Relaxed structures from a DFT study of N on Si's site at the double Shockley stacking fault (6,2) on (0001) in SiC (P63mc); 4H polytype

They can include metastable forms, forms that only their symmetry keeps from distorting, and reference structures, such as a clean host or a free molecule. Many lattices were held, and may come from another functional. Learned potentials proposed many of the starting structures, and made any amorphous part.

A periodic cell with the fault and a point defect at one site (144 C, 1 N and 143 Si atoms, charge +1), relaxed in r2SCAN:
288
Lattice="9.2277 -5.3276 0 0 10.6552 0 -1.538 0.8879 30.1994" pbc="T T T"
Si 4.615 -2.665 0.007
Si 7.691 -2.665 0.006
Si 0.001 -0.001 0.007
Si 3.077 -0.001 0.007
Si 6.153 -0.001 0.007
Si 1.539 2.663 0.007
Si 4.615 2.663 0.007
Si 7.691 2.663 0.007
Si 0.001 5.327 0.006
Si 3.077 5.327 0.007
Si 6.153 5.327 0.007
Si 1.539 7.991 0.007
C 4.615 -2.665 1.896
C 7.691 -2.665 1.895
C 0.002 -0.001 1.896
C 3.078 -0.001 1.896
C 6.153 -0.001 1.896
C 1.54 2.663 1.896
C 4.616 2.663 1.896
C 7.691 2.662 1.896
C 0.002 5.327 1.896
C 3.078 5.327 1.896
C 6.153 5.326 1.896
C 1.54 7.99 1.896
Si 7.691 -4.441 2.526
Si 3.077 -1.777 2.526
Si 6.153 -1.777 2.526
Si 1.539 0.887 2.526
Si 4.615 0.887 2.526
Si 7.691 0.887 2.526
Si 0.002 3.551 2.526
Si 3.078 3.551 2.526
Si 6.154 3.551 2.526
Si 1.54 6.214 2.526
Si 4.615 6.215 2.526
Si 0.002 8.878 2.526
C 7.691 -4.441 4.423
C 3.077 -1.777 4.424
C 6.153 -1.777 4.423
C 1.539 0.887 4.423
C 4.615 0.887 4.424
C 7.691 0.886 4.424
C 0.001 3.55 4.423
C 3.078 3.551 4.423
C 6.154 3.551 4.424
C 1.54 6.214 4.424
C 4.615 6.215 4.424
C 0.002 8.878 4.423
Si 4.615 -2.664 5.045
Si 7.691 -2.665 5.044
Si 0.001 -0.001 5.044
Si 3.077 -0.001 5.044
Si 6.152 -0.001 5.045
Si 1.54 2.663 5.043
Si 4.615 2.664 5.045
Si 7.692 2.662 5.045
Si 0.001 5.326 5.044
Si 3.078 5.326 5.045
Si 6.153 5.327 5.044
Si 1.539 7.99 5.045
C 4.614 -2.663 6.939
C 7.69 -2.664 6.937
C 0.001 -0.001 6.936
C 3.075 0 6.937
C 6.151 -0.001 6.939
C 1.539 2.663 6.937
C 4.615 2.665 6.939
C 7.692 2.662 6.939
C 0.001 5.326 6.937
C 3.078 5.327 6.939
C 6.154 5.328 6.937
C 1.537 7.99 6.939
Si 6.152 -3.552 7.563
Si 1.539 -0.889 7.563
Si 4.611 -0.887 7.567
Si 7.69 -0.888 7.563
Si 0.001 1.775 7.56
Si 3.077 1.776 7.563
Si 6.152 1.775 7.563
Si 1.539 4.439 7.563
Si 4.618 4.441 7.567
Si 7.69 4.438 7.563
Si 0.001 7.099 7.567
Si 3.077 7.103 7.563
C 6.151 -3.55 9.464
C 4.606 -0.884 9.471
C 7.687 -0.888 9.464
C 0 1.775 9.46
C 3.077 1.778 9.464
C 6.152 1.776 9.462
C 1.541 4.439 9.464
C 4.622 4.444 9.471
C 7.691 4.437 9.464
C 0 7.094 9.471
C 3.076 7.103 9.462
C 1.537 9.765 9.464
Si 4.61 -2.662 10.082
Si 7.689 -2.663 10.073
Si 3.065 0.006 10.091
Si 6.148 0.002 10.082
Si 1.54 2.664 10.073
Si 4.618 2.666 10.082
Si 7.69 2.659 10.082
Si 0 5.314 10.091
Si 3.08 5.329 10.082
Si 6.163 5.334 10.091
Si 1.538 7.987 10.082
Si 0 10.653 10.073
C 4.608 -2.658 11.975
C 7.686 -2.662 11.967
C 3.052 0.013 12.005
C 6.143 0.002 11.975
C 1.542 2.666 11.967
C 4.619 2.67 11.975
C 7.692 2.655 11.975
C 0 5.3 12.005
C 3.084 5.329 11.975
C 6.176 5.341 12.005
C 1.535 7.983 11.975
C 0 10.651 11.967
Si 7.731 -4.416 12.604
Si 6.145 -1.772 12.593
Si 1.497 0.911 12.604
Si 4.605 0.895 12.598
Si 7.687 0.876 12.598
Si 0 3.504 12.604
Si 3.083 3.555 12.592
Si 6.163 3.555 12.598
Si 1.54 6.204 12.598
Si 4.622 6.223 12.598
Si 0 8.871 12.593
Si 3.065 8.883 12.598
C 7.85 -4.348 14.547
C 3.05 -1.751 14.485
C 6.139 -1.769 14.483
C 4.579 0.898 14.485
C 7.699 0.852 14.485
C 1.378 0.979 14.547
C 0 3.367 14.547
C 3.089 3.559 14.483
C 6.178 3.576 14.485
C 1.529 6.18 14.485
C 4.649 6.225 14.485
C 0 8.864 14.483
Si 6.184 -3.522 15.128
Si 4.599 -0.879 15.114
Si 7.68 -0.932 15.128
N 0 1.776 15.112
Si 3.043 1.806 15.128
Si 6.152 1.775 15.116
Si 1.548 4.396 15.128
Si 4.629 4.448 15.114
Si 7.732 4.452 15.128
Si 0 7.086 15.114
Si 3.076 7.103 15.116
Si 1.496 9.78 15.128
C 0 1.776 16.793
C 4.611 -0.887 16.994
C 7.687 -0.885 16.995
C 3.08 1.776 16.995
C 6.152 1.776 16.993
C 1.541 4.442 16.995
C 4.616 4.441 16.994
C 7.688 4.435 16.995
C 0 7.1 16.994
C 3.076 7.103 16.993
C 6.147 7.104 16.995
C 1.539 9.762 16.995
Si 4.609 -2.661 17.626
Si 7.684 -2.661 17.575
Si 3.077 -0.001 17.626
Si 6.147 0.002 17.626
Si 1.543 2.666 17.574
Si 4.618 2.666 17.626
Si 7.69 2.658 17.626
Si 0 5.328 17.626
Si 3.08 5.33 17.626
Si 6.151 5.327 17.626
Si 1.538 7.985 17.626
Si 0 10.649 17.574
C 7.707 -2.674 19.466
C -0.001 0.021 19.466
C 3.076 0 19.503
C 6.153 0 19.502
C 1.519 2.653 19.466
C 4.612 2.662 19.502
C 7.688 2.665 19.503
C -0.001 5.328 19.503
C 3.073 5.328 19.502
C 6.15 5.327 19.503
C 1.538 7.993 19.503
C 4.614 7.99 19.502
Si 7.689 -4.439 20.123
Si 3.077 -1.776 20.136
Si 6.157 -1.779 20.119
Si 1.536 0.889 20.123
Si 4.614 0.887 20.136
Si 7.69 0.889 20.136
Si 3.069 3.548 20.119
Si -0.001 3.551 20.123
Si 6.149 3.552 20.136
Si 1.536 6.217 20.136
Si 4.612 6.214 20.136
Si -0.001 8.886 20.119
C 7.69 -4.439 22.005
C 3.076 -1.776 22.015
C 6.158 -1.78 22.004
C 1.535 0.889 22.005
C 4.614 0.887 22.015
C 7.689 0.889 22.015
C -0.001 3.55 22.005
C 3.068 3.548 22.004
C 6.149 3.552 22.015
C 1.536 6.217 22.015
C 4.612 6.215 22.015
C -0.001 8.888 22.003
Si 1.538 -0.886 22.647
Si 4.616 -0.89 22.647
Si 7.691 -0.888 22.647
Si -0.001 1.776 22.647
Si 3.073 1.774 22.647
Si 1.535 4.439 22.647
Si 4.609 4.438 22.647
Si 7.688 4.442 22.647
Si -0.001 7.108 22.647
Si 6.152 7.102 22.647
Si 6.151 1.776 22.652
Si 3.075 7.104 22.652
C 6.152 -3.553 24.537
C 1.538 -0.887 24.537
C 4.616 -0.889 24.536
C 7.69 -0.888 24.537
C 0 1.776 24.536
C 3.075 1.775 24.537
C 6.152 1.776 24.539
C 1.537 4.439 24.537
C 4.611 4.438 24.536
C 7.689 4.44 24.537
C 0 7.106 24.536
C 3.076 7.103 24.539
Si 7.69 -4.44 25.167
Si 3.076 -1.776 25.167
Si 6.153 -1.777 25.167
Si 1.537 0.888 25.168
Si 4.614 0.887 25.167
Si 7.69 0.888 25.167
Si 0 3.551 25.167
Si 3.074 3.551 25.167
Si 6.151 3.552 25.167
Si 1.537 6.216 25.167
Si 4.614 6.215 25.167
Si 0 8.881 25.167
C 7.69 -4.44 27.052
C 3.077 -1.776 27.052
C 6.153 -1.777 27.052
C 1.538 0.887 27.052
C 4.614 0.887 27.052
C 7.691 0.887 27.052
C 0.001 3.551 27.052
C 3.076 3.551 27.052
C 6.152 3.552 27.052
C 1.538 6.215 27.052
C 4.615 6.215 27.052
C 0 8.879 27.052
Si 4.614 -2.664 27.687
Si 7.691 -2.664 27.687
Si 0.001 0 27.687
Si 3.076 -0.001 27.687
Si 6.152 -0.001 27.687
Si 1.538 2.663 27.687
Si 4.614 2.663 27.687
Si 7.69 2.663 27.687
Si 0.001 5.327 27.687
Si 3.076 5.327 27.687
Si 6.152 5.327 27.687
Si 1.539 7.991 27.687
C 4.615 -2.665 29.58
C 7.691 -2.665 29.58
C 0.001 -0.001 29.581
C 3.077 -0.001 29.58
C 6.153 -0.001 29.58
C 1.539 2.663 29.581
C 4.615 2.663 29.58
C 7.691 2.663 29.58
C 0.001 5.327 29.58
C 3.077 5.327 29.58
C 6.153 5.327 29.58
C 1.539 7.991 29.58

A periodic cell with the fault and a point defect at one site (144 C, 1 N and 143 Si atoms, charge +1), relaxed in r2SCAN:
288
Lattice="9.2277 -5.3276 0 0 10.6552 0 -1.538 0.8879 30.1994" pbc="T T T"
Si 4.615 -2.665 0.005
Si 7.69 -2.665 0.005
Si 0.001 -0.001 0.005
Si 3.077 -0.001 0.006
Si 6.152 -0.001 0.005
Si 1.539 2.663 0.006
Si 4.615 2.663 0.006
Si 7.691 2.663 0.005
Si 0.001 5.327 0.005
Si 3.077 5.326 0.005
Si 6.153 5.327 0.005
Si 1.539 7.99 0.005
C 4.615 -2.665 1.892
C 7.691 -2.665 1.892
C 0.001 -0.001 1.892
C 3.077 -0.001 1.892
C 6.153 -0.001 1.892
C 1.539 2.663 1.892
C 4.615 2.663 1.892
C 7.691 2.663 1.892
C 0.001 5.327 1.892
C 3.077 5.327 1.892
C 6.153 5.327 1.892
C 1.539 7.99 1.892
Si 7.691 -4.44 2.525
Si 3.077 -1.777 2.525
Si 6.153 -1.777 2.524
Si 1.539 0.887 2.525
Si 4.615 0.887 2.525
Si 7.691 0.887 2.524
Si 0.001 3.551 2.525
Si 3.077 3.551 2.525
Si 6.153 3.551 2.524
Si 1.539 6.215 2.525
Si 4.615 6.215 2.524
Si 0.001 8.879 2.524
C 7.691 -4.44 4.42
C 3.077 -1.776 4.419
C 6.153 -1.776 4.419
C 1.539 0.888 4.42
C 4.615 0.888 4.42
C 7.691 0.888 4.419
C 0.001 3.552 4.419
C 3.077 3.552 4.42
C 6.153 3.552 4.419
C 1.539 6.215 4.42
C 4.615 6.215 4.419
C 0.001 8.879 4.419
Si 4.615 -2.664 5.043
Si 7.691 -2.664 5.043
Si 0.001 0 5.043
Si 3.077 0 5.043
Si 6.153 0 5.043
Si 1.539 2.664 5.043
Si 4.615 2.664 5.043
Si 7.691 2.664 5.043
Si 0.001 5.327 5.043
Si 3.077 5.327 5.043
Si 6.153 5.328 5.043
Si 1.539 7.991 5.043
C 4.614 -2.663 6.933
C 7.69 -2.663 6.934
C 0.001 0 6.934
C 3.076 0.001 6.934
C 6.152 0.001 6.933
C 1.538 2.665 6.934
C 4.614 2.665 6.934
C 7.69 2.665 6.933
C 0 5.328 6.934
C 3.077 5.328 6.934
C 6.152 5.329 6.933
C 1.538 7.992 6.933
Si 6.152 -3.551 7.562
Si 1.538 -0.888 7.563
Si 4.614 -0.887 7.561
Si 7.689 -0.887 7.563
Si 0 1.777 7.562
Si 3.077 1.777 7.562
Si 6.152 1.777 7.562
Si 1.538 4.441 7.561
Si 4.615 4.441 7.563
Si 7.69 4.441 7.561
Si 0 7.104 7.562
Si 3.076 7.104 7.562
C 6.152 -3.551 9.46
C 4.614 -0.887 9.46
C 7.688 -0.886 9.464
C 0 1.776 9.46
C 3.076 1.776 9.46
C 6.152 1.777 9.46
C 1.538 4.441 9.46
C 4.616 4.441 9.463
C 7.69 4.44 9.46
C 0 7.104 9.46
C 3.076 7.104 9.46
C 1.538 9.766 9.463
Si 4.614 -2.663 10.079
Si 7.689 -2.663 10.08
Si 0 0 10.08
Si 3.077 0 10.08
Si 6.148 0.003 10.083
Si 1.538 2.664 10.077
Si 4.615 2.664 10.08
Si 7.69 2.664 10.079
Si 0 5.329 10.08
Si 3.077 5.329 10.08
Si 6.156 5.33 10.083
Si 1.538 7.988 10.083
C 4.614 -2.664 11.972
C 7.689 -2.662 11.975
C 0.002 -0.002 11.975
C 3.075 -0.002 11.975
C 6.144 0.005 11.982
C 1.538 2.664 11.972
C 4.615 2.666 11.975
C 7.69 2.664 11.972
C -0.002 5.328 11.975
C 3.079 5.328 11.975
C 6.16 5.332 11.982
C 1.538 7.982 11.982
Si 7.702 -4.433 12.605
Si 6.149 -1.773 12.595
Si 1.538 0.887 12.587
Si 4.603 0.895 12.604
Si 7.686 0.89 12.595
Si -0.001 3.553 12.588
Si 3.078 3.553 12.587
Si 6.156 3.554 12.595
Si 1.538 6.203 12.604
Si 4.618 6.218 12.595
Si 0.001 8.875 12.595
Si 3.076 8.875 12.595
C 7.714 -4.426 14.519
C 6.147 -1.77 14.49
C 1.539 0.883 14.482
C 4.591 0.901 14.519
C 7.682 0.89 14.489
C -0.003 3.553 14.482
C 3.08 3.554 14.482
C 6.158 3.557 14.489
C 1.538 6.188 14.519
C 4.623 6.217 14.489
C 0.003 8.871 14.489
C 3.074 8.871 14.489
Si 6.161 -3.545 15.112
Si 4.604 -0.885 15.112
Si 7.684 -0.884 15.106
Si 0.042 1.799 15.118
Si 3.036 1.799 15.118
Si 6.144 1.783 15.112
Si 1.539 4.392 15.118
Si 4.621 4.443 15.106
Si 7.701 4.443 15.112
Si -0.002 7.092 15.112
Si 3.079 7.092 15.112
Si 1.538 9.759 15.106
C 6.188 -3.543 16.999
C 4.589 -0.864 16.999
C 7.678 -0.881 16.997
C 6.118 1.785 16.999
C 4.627 4.446 16.997
C 7.717 4.464 16.999
C 0.01 7.067 16.999
C 3.068 7.067 16.999
C 1.539 9.752 16.997
C 0.161 1.867 17.061
C 2.917 1.867 17.061
C 1.539 4.254 17.061
Si 4.615 -2.665 17.63
Si 7.723 -2.635 17.642
Si 0.043 0.012 17.642
Si 3.034 0.012 17.641
Si 6.137 0.008 17.628
N 1.539 2.662 17.625
Si 4.582 2.693 17.642
Si 7.691 2.663 17.63
Si -0.009 5.284 17.642
Si 3.086 5.283 17.642
Si 6.168 5.335 17.628
Si 1.539 7.973 17.628
C 1.538 2.663 19.307
C 4.614 -2.665 19.507
C 7.686 -2.664 19.509
C 3.078 -0.006 19.508
C 6.149 0 19.507
C 4.619 2.664 19.509
C 7.69 2.663 19.507
C -0.003 5.33 19.508
C 3.079 5.33 19.508
C 6.155 5.328 19.507
C 1.538 7.987 19.507
C -0.001 10.65 19.509
Si 6.147 -1.774 20.139
Si 1.538 0.881 20.088
Si 4.615 0.886 20.139
Si 7.685 0.889 20.139
Si -0.005 3.554 20.088
Si 3.081 3.554 20.088
Si 6.157 3.553 20.139
Si 1.538 6.215 20.139
Si 4.619 6.217 20.139
Si 7.689 6.214 20.139
Si 0 8.873 20.139
Si 3.076 8.873 20.139
C 3.076 -1.775 22.015
C 6.152 -1.778 22.015
C 1.537 0.908 21.979
C 4.614 0.887 22.015
C 7.691 0.887 22.015
C 0.018 3.54 21.979
C 3.057 3.541 21.979
C 6.151 3.549 22.015
C 1.537 6.215 22.015
C 4.612 6.215 22.015
C 7.689 6.214 22.015
C -0.001 8.88 22.015
Si 1.537 -0.882 22.637
Si 7.695 -0.892 22.637
Si 0 1.775 22.641
Si 3.075 1.776 22.641
Si 1.537 4.438 22.641
Si 4.607 4.435 22.637
Si 4.615 -0.888 22.654
Si 6.152 1.773 22.654
Si 7.688 4.439 22.654
Si 0.001 7.104 22.654
Si 3.074 7.104 22.654
Si 6.151 7.101 22.653
C 1.538 -0.882 24.528
C 4.615 -0.889 24.538
C 7.696 -0.893 24.528
C 0.001 1.775 24.53
C 3.075 1.776 24.529
C 6.152 1.773 24.538
C 1.538 4.437 24.53
C 4.607 4.435 24.528
C 7.688 4.439 24.538
C 0.001 7.104 24.538
C 3.075 7.104 24.538
C 6.151 7.101 24.538
Si 7.69 -4.44 25.167
Si 3.075 -1.774 25.165
Si 6.154 -1.778 25.166
Si 1.538 0.889 25.165
Si 4.613 0.887 25.167
Si 7.692 0.885 25.166
Si 0.002 3.549 25.165
Si 3.074 3.549 25.165
Si 6.149 3.55 25.166
Si 1.538 6.214 25.167
Si 4.612 6.213 25.166
Si 0 8.881 25.166
C 7.691 -4.441 27.049
C 3.075 -1.776 27.048
C 6.154 -1.777 27.048
C 1.538 0.887 27.048
C 4.613 0.887 27.049
C 7.69 0.885 27.048
C 0.001 3.55 27.048
C 3.076 3.55 27.048
C 6.151 3.551 27.048
C 1.538 6.213 27.049
C 4.614 6.213 27.048
C 0.002 8.879 27.048
Si 4.614 -2.665 27.684
Si 7.691 -2.665 27.686
Si 0.001 -0.001 27.686
Si 3.076 -0.001 27.686
Si 6.152 -0.001 27.685
Si 1.538 2.662 27.686
Si 4.614 2.663 27.686
Si 7.69 2.663 27.684
Si 0.001 5.326 27.686
Si 3.076 5.326 27.686
Si 6.153 5.326 27.685
Si 1.538 7.99 27.685
C 4.615 -2.665 29.575
C 7.691 -2.665 29.577
C 0.001 -0.001 29.577
C 3.076 -0.001 29.577
C 6.152 -0.001 29.577
C 1.539 2.663 29.577
C 4.614 2.663 29.577
C 7.69 2.663 29.576
C 0.001 5.326 29.577
C 3.077 5.326 29.577
C 6.153 5.327 29.577
C 1.539 7.99 29.577

A periodic cell with the fault and a point defect at one site (144 C, 1 N and 143 Si atoms, charge +1), relaxed in r2SCAN:
288
Lattice="9.2277 -5.3276 0 0 10.6552 0 -1.538 0.8879 30.1994" pbc="T T T"
Si 4.614 -2.664 0.008
Si 7.69 -2.664 0.008
Si 0 0 0.007
Si 3.076 0 0.007
Si 6.153 0 0.008
Si 1.538 2.664 0.007
Si 4.614 2.664 0.008
Si 7.69 2.663 0.008
Si 0 5.328 0.008
Si 3.077 5.328 0.008
Si 6.152 5.327 0.008
Si 1.538 7.991 0.008
C 4.615 -2.665 1.9
C 7.69 -2.664 1.899
C 0.001 0 1.898
C 3.077 -0.001 1.898
C 6.153 0 1.9
C 1.539 2.664 1.898
C 4.615 2.664 1.899
C 7.691 2.663 1.9
C 0.001 5.328 1.9
C 3.077 5.328 1.9
C 6.153 5.327 1.9
C 1.539 7.991 1.899
Si 7.691 -4.44 2.527
Si 3.077 -1.777 2.527
Si 6.152 -1.776 2.528
Si 1.539 0.888 2.525
Si 4.615 0.888 2.526
Si 7.691 0.888 2.53
Si 0.001 3.552 2.527
Si 3.077 3.552 2.526
Si 6.153 3.552 2.528
Si 1.539 6.215 2.528
Si 4.615 6.215 2.53
Si 0.001 8.879 2.527
C 7.691 -4.44 4.425
C 3.077 -1.777 4.425
C 6.152 -1.776 4.427
C 1.539 0.888 4.423
C 4.616 0.888 4.425
C 7.691 0.888 4.432
C 0.001 3.551 4.425
C 3.078 3.551 4.425
C 6.154 3.552 4.427
C 1.539 6.214 4.427
C 4.615 6.215 4.432
C 0.002 8.879 4.425
Si 4.614 -2.662 5.049
Si 7.69 -2.664 5.044
Si 0.002 0 5.041
Si 3.077 0 5.041
Si 6.151 -0.001 5.048
Si 1.539 2.663 5.041
Si 4.616 2.664 5.044
Si 7.692 2.666 5.049
Si 0.003 5.325 5.048
Si 3.076 5.325 5.048
Si 6.156 5.327 5.049
Si 1.539 7.99 5.044
C 4.612 -2.66 6.946
C 7.689 -2.663 6.938
C 0.003 0.001 6.935
C 3.074 0.001 6.935
C 6.148 0 6.946
C 1.539 2.661 6.935
C 4.616 2.665 6.938
C 7.694 2.668 6.946
C 0.003 5.323 6.946
C 3.075 5.323 6.946
C 6.158 5.328 6.946
C 1.539 7.989 6.938
Si 6.151 -3.549 7.566
Si 1.539 -0.889 7.555
Si 4.604 -0.882 7.574
Si 7.687 -0.888 7.566
Si 0 1.776 7.555
Si 3.077 1.776 7.555
Si 6.155 1.779 7.565
Si 1.539 4.427 7.574
Si 4.618 4.44 7.565
Si 7.702 4.446 7.574
Si 0.002 7.1 7.566
Si 3.075 7.1 7.566
C 6.146 -3.545 9.464
C 4.59 -0.874 9.493
C 7.681 -0.887 9.464
C -0.003 1.778 9.455
C 3.08 1.778 9.454
C 6.158 1.783 9.464
C 1.539 4.411 9.493
C 4.623 4.441 9.464
C 7.715 4.453 9.493
C 0.004 7.095 9.464
C 3.073 7.095 9.464
C 1.538 9.763 9.455
Si 7.683 -2.66 10.079
Si 0.041 0.024 10.09
Si 3.035 0.023 10.089
Si 6.143 0.008 10.084
Si 1.538 2.616 10.089
Si 4.621 2.667 10.079
Si 7.702 2.667 10.084
Si -0.002 5.316 10.084
Si 3.079 5.316 10.084
Si 6.161 5.335 10.084
Si 1.539 7.983 10.079
Si 4.603 7.995 10.084
C 7.677 -2.657 11.969
C 4.588 -2.639 11.971
C 6.117 0.01 11.971
C 0.16 0.092 12.032
C 2.916 0.092 12.032
C 1.538 2.479 12.032
C 4.626 2.67 11.969
C 7.716 2.688 11.971
C 0.009 5.292 11.971
C 3.068 5.292 11.971
C 6.187 5.337 11.971
C 1.538 7.976 11.969
Si 7.723 -4.41 12.614
Si 6.137 -1.768 12.6
N 1.539 0.887 12.596
Si 4.582 0.917 12.614
Si 7.69 0.887 12.602
Si -0.009 3.508 12.614
Si 3.086 3.508 12.614
Si 6.167 3.56 12.6
Si 1.538 6.198 12.6
Si 4.614 6.215 12.602
Si 0.043 8.892 12.614
Si 3.034 8.892 12.614
C 1.538 0.887 14.278
C 6.149 -1.775 14.48
C 4.618 0.888 14.481
C 7.69 0.887 14.479
C -0.003 3.554 14.481
C 3.079 3.554 14.481
C 6.154 3.553 14.48
C 1.538 6.212 14.48
C 4.614 6.215 14.479
C 7.686 6.216 14.481
C -0.001 8.874 14.481
C 3.077 8.874 14.481
Si 6.147 -3.55 15.112
Si 4.615 -0.89 15.112
Si 7.685 -0.886 15.112
Si -0.005 1.778 15.06
Si 3.081 1.778 15.06
Si 6.156 1.778 15.111
Si 1.538 4.44 15.112
Si 4.618 4.441 15.112
Si 7.689 4.438 15.112
Si 0 7.097 15.112
Si 3.076 7.097 15.112
Si 1.538 9.761 15.06
C 1.538 -0.867 16.952
C 4.614 -0.889 16.989
C 7.691 -0.889 16.989
C 0.018 1.764 16.952
C 3.057 1.764 16.952
C 6.151 1.773 16.989
C 1.538 4.439 16.989
C 4.612 4.439 16.989
C 7.689 4.438 16.989
C -0.001 7.104 16.989
C 3.076 7.104 16.989
C 6.152 7.101 16.989
Si 4.615 -2.665 17.623
Si 7.695 -2.668 17.606
Si 0.001 0 17.609
Si 3.075 0 17.609
Si 6.152 -0.002 17.623
Si 1.538 2.662 17.609
Si 4.607 2.659 17.605
Si 7.688 2.663 17.623
Si 0 5.328 17.623
Si 3.075 5.328 17.623
Si 6.15 5.325 17.623
Si 1.537 7.998 17.606
C 4.614 -2.665 19.502
C 7.695 -2.669 19.49
C 0 0 19.492
C 3.073 0 19.492
C 6.152 -0.002 19.502
C 1.537 2.661 19.492
C 4.606 2.659 19.49
C 7.687 2.663 19.502
C -0.001 5.328 19.502
C 3.074 5.328 19.502
C 6.15 5.326 19.502
C 1.537 7.999 19.49
Si 3.075 -1.774 20.129
Si 6.154 -1.779 20.129
Si 1.537 0.887 20.129
Si 4.611 0.886 20.129
Si 7.688 0.887 20.135
Si 6.147 3.549 20.129
Si 0.001 3.551 20.13
Si 3.073 3.551 20.129
Si 1.537 6.219 20.129
Si 4.613 6.215 20.135
Si 7.69 6.213 20.129
Si -0.002 8.881 20.129
C 3.074 -1.775 22.012
C 6.153 -1.777 22.012
C 1.536 0.888 22.012
C 4.611 0.887 22.012
C 7.688 0.888 22.016
C 6.147 3.55 22.012
C -0.001 3.551 22.013
C 3.073 3.551 22.012
C 1.536 6.219 22.012
C 4.612 6.215 22.016
C 7.689 6.215 22.013
C -0.002 8.88 22.013
Si 1.536 -0.888 22.649
Si 4.613 -0.889 22.648
Si -0.002 1.775 22.65
Si 3.074 1.775 22.649
Si 1.536 4.441 22.648
Si 7.687 4.439 22.648
Si -0.002 7.104 22.65
Si 7.689 -0.889 22.65
Si 6.149 1.775 22.65
Si 4.611 4.439 22.65
Si 3.074 7.105 22.65
Si 6.151 7.103 22.65
C 6.151 -3.552 24.541
C 1.536 -0.888 24.541
C 4.613 -0.888 24.54
C 7.689 -0.888 24.541
C -0.001 1.776 24.541
C 3.074 1.776 24.541
C 6.15 1.775 24.541
C 1.537 4.44 24.54
C 4.612 4.439 24.541
C 7.688 4.439 24.54
C -0.002 7.104 24.541
C 3.074 7.104 24.541
Si 3.075 -1.776 25.169
Si 6.151 -1.776 25.169
Si 1.537 0.888 25.169
Si 4.612 0.887 25.168
Si 7.688 0.888 25.168
Si -0.001 3.552 25.169
Si 3.074 3.552 25.169
Si 6.15 3.551 25.169
Si 1.537 6.216 25.169
Si 4.612 6.215 25.168
Si 7.688 6.215 25.168
Si -0.002 8.879 25.169
C 7.689 -4.44 27.056
C 3.075 -1.776 27.056
C 6.151 -1.776 27.056
C 1.537 0.888 27.056
C 4.613 0.888 27.056
C 7.689 0.888 27.056
C -0.001 3.552 27.056
C 3.075 3.552 27.056
C 6.151 3.552 27.056
C 1.537 6.216 27.056
C 4.613 6.215 27.056
C -0.001 8.879 27.056
Si 4.613 -2.664 27.688
Si 7.689 -2.664 27.688
Si -0.001 0 27.688
Si 3.075 0 27.689
Si 6.151 0 27.688
Si 1.537 2.664 27.688
Si 4.613 2.664 27.688
Si 7.689 2.664 27.688
Si -0.001 5.328 27.689
Si 3.075 5.328 27.688
Si 6.151 5.327 27.689
Si 1.537 7.991 27.688
C 4.614 -2.664 29.584
C 7.69 -2.664 29.583
C 0 0 29.583
C 3.077 0 29.584
C 6.152 0 29.584
C 1.538 2.664 29.584
C 4.614 2.663 29.584
C 7.69 2.664 29.584
C 0 5.328 29.584
C 3.076 5.327 29.584
C 6.152 5.327 29.584
C 1.538 7.991 29.584
